Relaxed point defects in Mg3ZnSe4 (P-43m)

Each is one defect in a periodic cell, named by the atoms that it adds and removes. Nearby atoms may have rearranged, and its site needn't be the most stable one. Unless it was free, the lattice is the bulk crystal's, which may come from another functional.

Sc in place of one Mg atom (Mg17ScSe24Zn6, charge +1), loosely relaxed in r2SCAN+rVV10:
48
Lattice="-5.8575 -5.8575 5.8575 -5.8575 5.8575 5.8575 -5.8575 0 -11.715" pbc="T T T"
Se -7.292 1.405 -7.26
Mg -8.758 -2.909 -5.881
Zn -5.8 -0.04 -5.809
Mg -8.813 2.953 -5.827
Se -10.283 -4.451 -4.449
Se -7.277 -1.437 -4.427
Se -10.284 1.42 -4.423
Se -4.428 1.442 -4.424
Se -13.142 4.425 -4.426
Sc -11.718 -2.929 -2.925
Mg -8.744 0.024 -2.944
Mg -2.928 0.001 -2.93
Mg -11.714 2.927 -2.928
Mg -5.854 2.931 -2.911
Se -10.276 -1.412 -1.411
Se -4.42 -1.422 -1.428
Se -13.143 1.42 -1.432
Se -7.281 1.428 -1.419
Se -10.285 4.424 -1.43
Mg -8.746 -2.952 0.028
Zn -11.743 0.042 0.045
Zn -5.849 -0.006 -0.008
Mg -8.776 2.93 0.004
Se -13.139 -1.429 1.431
Se -7.279 -1.418 1.426
Se -10.275 1.428 1.426
Se -4.439 1.432 1.432
Se -7.289 4.438 1.427
Mg -5.858 -2.93 2.911
Mg -8.783 -0.007 2.929
Mg -2.958 -0.019 2.897
Mg -11.692 2.928 2.936
Mg -5.877 2.93 2.922
Mg -14.612 -0.018 2.963
Se -7.286 -4.417 4.424
Se -10.286 -1.419 4.432
Se -4.427 -1.436 4.426
Se -13.13 1.433 4.427
Se -7.292 1.429 4.432
Se -4.433 4.424 4.427
Mg -8.822 -2.952 5.833
Zn -5.815 0.045 5.802
Zn -5.913 5.816 5.807
Zn -11.716 -0.007 5.861
Mg -8.792 2.93 5.855
Se -7.288 -1.41 7.265
Se -10.288 1.427 7.277
Mg -8.821 0.024 8.799

Sc in place of one Mg atom (Mg17ScSe24Zn6, charge -1), loosely relaxed in r2SCAN+rVV10:
48
Lattice="-5.8575 -5.8575 5.8575 -5.8575 5.8575 5.8575 -5.8575 0 -11.715" pbc="T T T"
Se -7.184 1.505 -7.372
Zn -5.818 0.047 -5.895
Mg -8.774 2.946 -5.932
Mg -8.891 -2.816 -5.767
Zn -10.808 -0.853 -5.019
Se -10.27 -4.607 -4.495
Se -7.189 -1.39 -4.462
Se -4.403 1.433 -4.423
Se -10.253 1.56 -4.437
Sc -11.521 -2.71 -3.159
Mg -8.896 -0.091 -3.041
Mg -5.827 -2.894 -2.94
Mg -2.91 -0.02 -2.946
Mg -11.754 2.931 -2.934
Mg -5.894 2.89 -2.944
Se -7.338 1.367 -1.488
Se -4.421 -1.409 -1.429
Se -13.206 1.479 -1.386
Se -10.296 4.415 -1.43
Se -10.278 -1.372 -1.268
Mg -8.747 -2.94 0.037
Zn -5.885 0.006 -0.031
Mg -8.781 2.898 -0.038
Zn -11.784 0.093 0.054
Se -13.139 -1.444 1.404
Se -7.292 -1.41 1.423
Se -1.479 -1.443 1.408
Se -10.28 1.448 1.433
Se -4.469 1.434 1.382
Se -7.292 4.431 1.371
Mg -5.847 -2.897 2.911
Mg -14.627 -0.075 2.936
Mg -2.902 0.072 2.881
Mg -5.948 2.871 2.919
Mg -8.746 0.062 2.956
Se -4.371 -1.402 4.294
Se -7.283 -4.421 4.408
Se -10.323 -1.424 4.358
Se -13.155 1.445 4.384
Se -7.268 1.402 4.436
Se -4.467 4.406 4.361
Mg -8.86 -2.94 5.798
Zn -11.711 -0.001 5.817
Mg -8.76 2.875 5.773
Zn -5.92 5.744 5.795
Se -10.329 1.451 7.237
Se -7.497 -1.418 7.28
Mg -8.861 0.072 8.807

Sc in place of one Mg atom (Mg17ScSe24Zn6, charge -3), loosely relaxed in r2SCAN+rVV10:
48
Lattice="-5.8575 -5.8575 5.8575 -5.8575 5.8575 5.8575 -5.8575 0 -11.715" pbc="T T T"
Se -7.251 1.49 -7.289
Zn -5.823 0.048 -5.866
Mg -8.754 3.017 -5.813
Mg -8.988 -2.752 -5.682
Zn -10.865 -0.929 -4.905
Se -10.399 -4.686 -4.728
Se -7.164 -1.406 -4.405
Se -10.295 1.561 -4.429
Se -13.257 -1.594 -4.266
Mg -2.94 0.009 -3.08
Mg -8.951 -0.135 -3.031
Sc -11.2 -2.917 -2.92
Mg -5.792 -2.896 -2.874
Mg -11.727 2.985 -2.914
Mg -14.586 0.009 -2.835
Se -7.321 1.388 -1.538
Se -4.35 -1.371 -1.448
Se -10.273 4.476 -1.431
Se -13.269 1.625 -1.349
Se -10.44 -1.089 -1.163
Mg -8.985 -3.117 -0.525
Zn -5.923 -0.033 -0.062
Mg -8.771 2.917 -0.092
Zn -11.933 0.246 0.181
Se -7.387 -1.538 1.207
Se -4.458 1.383 1.348
Se -10.295 -4.345 1.393
Se -1.507 -1.451 1.388
Se -7.236 4.393 1.357
Se -10.237 1.518 1.461
Se -13.301 -1.239 1.583
Mg -5.865 -2.88 2.783
Mg -8.712 -0.026 2.833
Mg -11.783 -2.865 2.867
Mg -2.93 0.045 2.93
Mg -5.933 2.802 2.894
Mg -14.843 0.507 3.158
Se -7.297 -4.44 4.265
Se -4.486 -1.389 4.297
Se -4.452 4.325 4.32
Se -10.171 -1.537 4.35
Se -7.297 1.343 4.383
Se -12.815 1.336 4.525
Zn -6 5.683 5.64
Mg -8.753 2.838 5.75
Mg -8.727 -3.007 5.838
Zn -11.463 -0.115 5.881
Se -10.183 1.402 7.326

Sc in place of one Mg atom (Mg17ScSe24Zn6, charge -2, atomic moments summing to 0.5 μB), loosely relaxed in r2SCAN+rVV10:
48
Lattice="-5.8575 -5.8575 5.8575 -5.8575 5.8575 5.8575 -5.8575 0 -11.715" pbc="T T T"
Se -7.228 1.484 -7.315
Zn -5.829 0.046 -5.879
Mg -8.775 2.979 -5.877
Mg -8.94 -2.775 -5.737
Zn -10.838 -0.917 -4.933
Se -10.31 -4.673 -4.65
Se -7.176 -1.401 -4.432
Se -4.426 1.468 -4.444
Se -10.288 1.558 -4.442
Sc -11.296 -2.867 -2.983
Mg -8.923 -0.1 -3.049
Mg -2.922 0.001 -3.007
Mg -5.905 2.941 -2.964
Mg -5.795 -2.878 -2.912
Mg -14.646 0.028 -2.894
Mg -11.746 2.957 -2.933
Se -7.327 1.379 -1.516
Se -4.382 -1.385 -1.432
Se -13.247 1.555 -1.38
Se -10.294 4.441 -1.428
Se -10.337 -1.182 -1.189
Mg -8.87 -2.987 -0.199
Mg -8.777 2.905 -0.069
Zn -5.912 -0.017 -0.045
Zn -11.865 0.192 0.117
Se -7.341 -1.486 1.321
Se -1.496 -1.44 1.398
Se -4.471 1.41 1.356
Se -7.272 4.42 1.356
Se -13.216 -1.347 1.488
Se -10.256 1.49 1.455
Mg -5.847 -2.891 2.856
Mg -8.726 0.019 2.898
Mg -2.925 0.063 2.905
Mg -5.944 2.838 2.896
Mg -14.73 0.155 3.004
Se -7.293 -4.421 4.342
Se -4.441 -1.382 4.303
Se -4.461 4.361 4.323
Se -10.253 -1.466 4.36
Se -13.017 1.415 4.429
Se -7.278 1.374 4.408
Zn -5.959 5.706 5.703
Mg -8.79 -2.956 5.83
Zn -11.613 -0.041 5.836
Mg -8.749 2.86 5.761
Se -10.26 1.425 7.267
Se -7.422 -1.554 7.41

Sc in place of one Mg atom (Mg17ScSe24Zn6, atomic moments summing to 0.7 μB), loosely relaxed in r2SCAN+rVV10:
48
Lattice="-5.8575 -5.8575 5.8575 -5.8575 5.8575 5.8575 -5.8575 0 -11.715" pbc="T T T"
Mg -8.769 -0.014 -8.8
Se -7.278 1.352 -7.225
Mg -8.78 -2.931 -5.867
Mg -8.77 2.927 -5.86
Zn -5.841 -0.062 -5.807
Se -10.269 -4.512 -4.505
Se -7.299 -1.463 -4.394
Se -10.268 1.434 -4.435
Se -4.424 1.424 -4.422
Sc -11.701 -2.916 -2.94
Mg -5.857 -2.933 -2.893
Mg -8.773 0.012 -2.926
Mg -2.922 -0.002 -2.931
Mg -11.706 2.92 -2.934
Mg -5.853 2.925 -2.927
Se -10.266 -1.351 -1.352
Se -4.416 -1.429 -1.424
Se -13.14 1.43 -1.433
Se -7.269 1.424 -1.419
Se -10.28 4.408 -1.424
Mg -8.778 -2.932 0.014
Zn -5.843 -0.011 -0.004
Mg -8.777 2.918 0
Zn -11.723 0.052 0.056
Se -13.139 -1.43 1.436
Se -7.275 -1.427 1.428
Se -4.407 1.418 1.414
Se -7.286 4.432 1.416
Se -10.275 1.456 1.463
Mg -5.849 -2.932 2.923
Mg -14.641 -0.018 2.936
Mg -8.78 -0.005 2.927
Mg -5.849 2.924 2.885
Se -7.276 -4.436 4.419
Se -10.283 -1.43 4.424
Se -4.414 -1.43 4.412
Se -13.153 1.419 4.438
Se -7.284 1.456 4.391
Se -4.401 4.392 4.383
Mg -8.779 -2.933 5.841
Zn -5.824 0.057 5.791
Zn -5.856 5.79 5.799
Zn -11.712 -0.01 5.852
Mg -8.783 2.918 5.853
Se -7.286 -1.349 7.198
Se -10.291 1.423 7.273
Se -7.278 4.408 7.274
Mg -8.783 0.01 8.774

Sc in place of one Mg atom (Mg17ScSe24Zn6, charge +1), loosely relaxed in HSE06:
48
Lattice="-5.8575 -5.8575 5.8575 -5.8575 5.8575 5.8575 -5.8575 0 -11.715" pbc="T T T"
Se -10.278 -1.438 -7.289
Se -7.285 1.425 -7.282
Mg -8.757 -2.91 -5.876
Zn -5.803 -0.039 -5.821
Mg -8.81 2.952 -5.833
Se -10.287 -4.429 -4.428
Se -13.14 -1.431 -4.429
Se -7.278 -1.437 -4.425
Se -10.279 1.424 -4.422
Se -4.427 1.441 -4.425
Se -13.143 4.422 -4.422
Sc -11.716 -2.93 -2.925
Mg -8.749 0.02 -2.945
Mg -2.929 0.002 -2.928
Mg -11.713 2.926 -2.93
Mg -5.853 2.931 -2.914
Se -10.285 -1.428 -1.427
Se -4.42 -1.425 -1.43
Se -13.147 1.426 -1.437
Se -7.285 1.431 -1.427
Se -10.279 4.42 -1.439
Mg -8.751 -2.951 0.023
Zn -11.743 0.042 0.041
Zn -5.854 -0.005 -0.004
Mg -8.777 2.929 0.002
Se -13.144 -1.434 1.432
Se -7.286 -1.425 1.431
Se -10.274 1.431 1.43
Se -4.431 1.435 1.435
Se -7.294 4.433 1.432
Mg -5.857 -2.929 2.915
Mg -8.783 -0.005 2.931
Mg -2.953 -0.018 2.899
Mg -11.694 2.928 2.937
Mg -5.874 2.929 2.921
Mg -14.614 -0.015 2.957
Se -7.286 -4.416 4.424
Se -10.283 -1.424 4.429
Se -13.138 1.436 4.423
Se -7.291 1.431 4.43
Se -4.43 4.421 4.424
Mg -8.818 -2.95 5.835
Zn -5.82 0.036 5.811
Zn -5.903 5.823 5.817
Zn -11.719 -0.006 5.863
Mg -8.791 2.929 5.856
Se -10.284 1.431 7.284
Mg -8.818 0.021 8.799

Sc in place of one Mg atom (Mg17ScSe24Zn6, charge -1), relaxed in HSE06:
48
Lattice="-5.8575 -5.8575 5.8575 -5.8575 5.8575 5.8575 -5.8575 0 -11.715" pbc="T T T"
Se -7.174 1.525 -7.39
Zn -5.825 0.043 -5.905
Mg -8.765 2.947 -5.938
Mg -8.888 -2.824 -5.768
Zn -10.826 -0.829 -5.04
Se -10.274 -4.587 -4.478
Se -7.199 -1.395 -4.457
Se -4.405 1.429 -4.426
Se -10.237 1.569 -4.431
Sc -11.513 -2.704 -3.163
Mg -8.895 -0.091 -3.035
Mg -5.828 -2.895 -2.938
Mg -2.913 -0.02 -2.942
Mg -11.749 2.931 -2.937
Mg -5.892 2.888 -2.945
Se -7.34 1.372 -1.49
Se -4.425 -1.409 -1.428
Se -13.207 1.485 -1.398
Se -10.289 4.411 -1.434
Se -10.281 -1.39 -1.286
Mg -8.75 -2.941 0.035
Zn -5.89 0.008 -0.023
Zn -11.781 0.091 0.041
Mg -8.783 2.895 -0.036
Se -13.136 -1.448 1.405
Se -7.3 -1.413 1.436
Se -1.48 -1.45 1.409
Se -10.285 1.449 1.433
Se -4.466 1.435 1.396
Se -7.299 4.43 1.374
Mg -5.848 -2.901 2.914
Mg -14.627 -0.074 2.932
Mg -2.891 0.074 2.883
Mg -5.954 2.871 2.921
Mg -8.75 0.07 2.96
Se -4.357 -1.412 4.288
Se -7.287 -4.419 4.411
Se -10.32 -1.427 4.356
Se -13.162 1.447 4.38
Se -7.268 1.403 4.437
Se -4.466 4.399 4.359
Mg -8.864 -2.944 5.803
Zn -11.715 0 5.82
Mg -8.76 2.875 5.769
Zn -5.914 5.75 5.801
Se -10.321 1.454 7.244
Se -7.498 -1.438 7.297
Mg -8.858 0.065 8.81

Sc in place of one Mg atom (Mg17ScSe24Zn6, charge -3), relaxed in HSE06:
48
Lattice="-5.8575 -5.8575 5.8575 -5.8575 5.8575 5.8575 -5.8575 0 -11.715" pbc="T T T"
Mg -8.778 0.051 -8.781
Se -7.241 1.515 -7.31
Zn -5.823 0.055 -5.879
Mg -8.744 3.021 -5.815
Mg -8.987 -2.751 -5.676
Zn -10.888 -0.914 -4.918
Se -10.408 -4.671 -4.72
Se -7.16 -1.409 -4.403
Se -10.281 1.569 -4.425
Se -13.257 -1.622 -4.238
Mg -2.941 0.008 -3.072
Mg -8.948 -0.14 -3.034
Sc -11.184 -2.923 -2.916
Mg -5.782 -2.893 -2.872
Mg -11.726 2.981 -2.913
Mg -14.583 0.003 -2.835
Se -7.321 1.389 -1.546
Se -4.351 -1.366 -1.439
Se -13.276 1.632 -1.357
Se -10.269 4.465 -1.432
Se -10.445 -1.099 -1.182
Mg -9.001 -3.132 -0.539
Zn -5.936 -0.034 -0.05
Mg -8.768 2.91 -0.092
Zn -11.937 0.243 0.173
Se -7.404 -1.553 1.211
Se -10.293 -4.346 1.398
Se -1.512 -1.458 1.393
Se -4.452 1.384 1.356
Se -7.243 4.397 1.356
Se -10.24 1.516 1.461
Se -13.306 -1.238 1.591
Mg -5.871 -2.877 2.785
Mg -8.705 -0.02 2.832
Mg -11.786 -2.864 2.863
Mg -5.937 2.802 2.89
Mg -14.859 0.514 3.168
Se -7.3 -4.434 4.269
Se -10.166 -1.535 4.342
Se -4.472 -1.398 4.29
Se -4.448 4.315 4.313
Se -7.292 1.346 4.381
Se -12.812 1.338 4.518
Zn -5.998 5.681 5.642
Mg -8.75 2.838 5.745
Mg -8.728 -3.002 5.844
Zn -11.459 -0.112 5.885
Se -10.176 1.411 7.334

Sc in place of one Mg atom (Mg17ScSe24Zn6, charge -2, atomic moments summing to 0.4 μB), relaxed in HSE06:
48
Lattice="-5.8575 -5.8575 5.8575 -5.8575 5.8575 5.8575 -5.8575 0 -11.715" pbc="T T T"
Se -7.222 1.506 -7.334
Zn -5.833 0.049 -5.892
Mg -8.769 2.982 -5.881
Mg -8.938 -2.773 -5.731
Zn -10.864 -0.902 -4.95
Se -10.314 -4.653 -4.634
Se -7.172 -1.405 -4.428
Se -4.425 1.465 -4.443
Se -10.275 1.564 -4.437
Se -13.283 -1.573 -4.286
Mg -8.921 -0.106 -3.052
Sc -11.292 -2.87 -2.982
Mg -2.925 0 -3.001
Mg -5.903 2.941 -2.963
Mg -5.791 -2.877 -2.908
Mg -14.642 0.023 -2.892
Mg -11.743 2.957 -2.934
Se -7.329 1.383 -1.522
Se -4.385 -1.382 -1.426
Se -13.246 1.562 -1.386
Se -10.287 4.435 -1.428
Se -10.336 -1.202 -1.21
Mg -8.874 -2.988 -0.194
Mg -8.775 2.901 -0.066
Zn -5.917 -0.011 -0.034
Zn -11.86 0.183 0.104
Se -7.346 -1.49 1.333
Se -1.5 -1.445 1.4
Se -4.464 1.413 1.369
Se -7.279 4.423 1.358
Se -13.21 -1.353 1.49
Se -10.261 1.491 1.455
Mg -5.848 -2.896 2.858
Mg -8.726 0.026 2.899
Mg -2.916 0.065 2.909
Mg -5.95 2.837 2.894
Mg -14.734 0.148 3
Se -7.298 -4.42 4.344
Se -4.429 -1.392 4.294
Se -4.462 4.354 4.318
Se -10.249 -1.466 4.356
Se -13.031 1.421 4.419
Se -7.279 1.378 4.406
Zn -5.955 5.711 5.709
Mg -8.79 -2.954 5.837
Zn -11.621 -0.037 5.831
Mg -8.749 2.858 5.759
Se -10.257 1.425 7.271
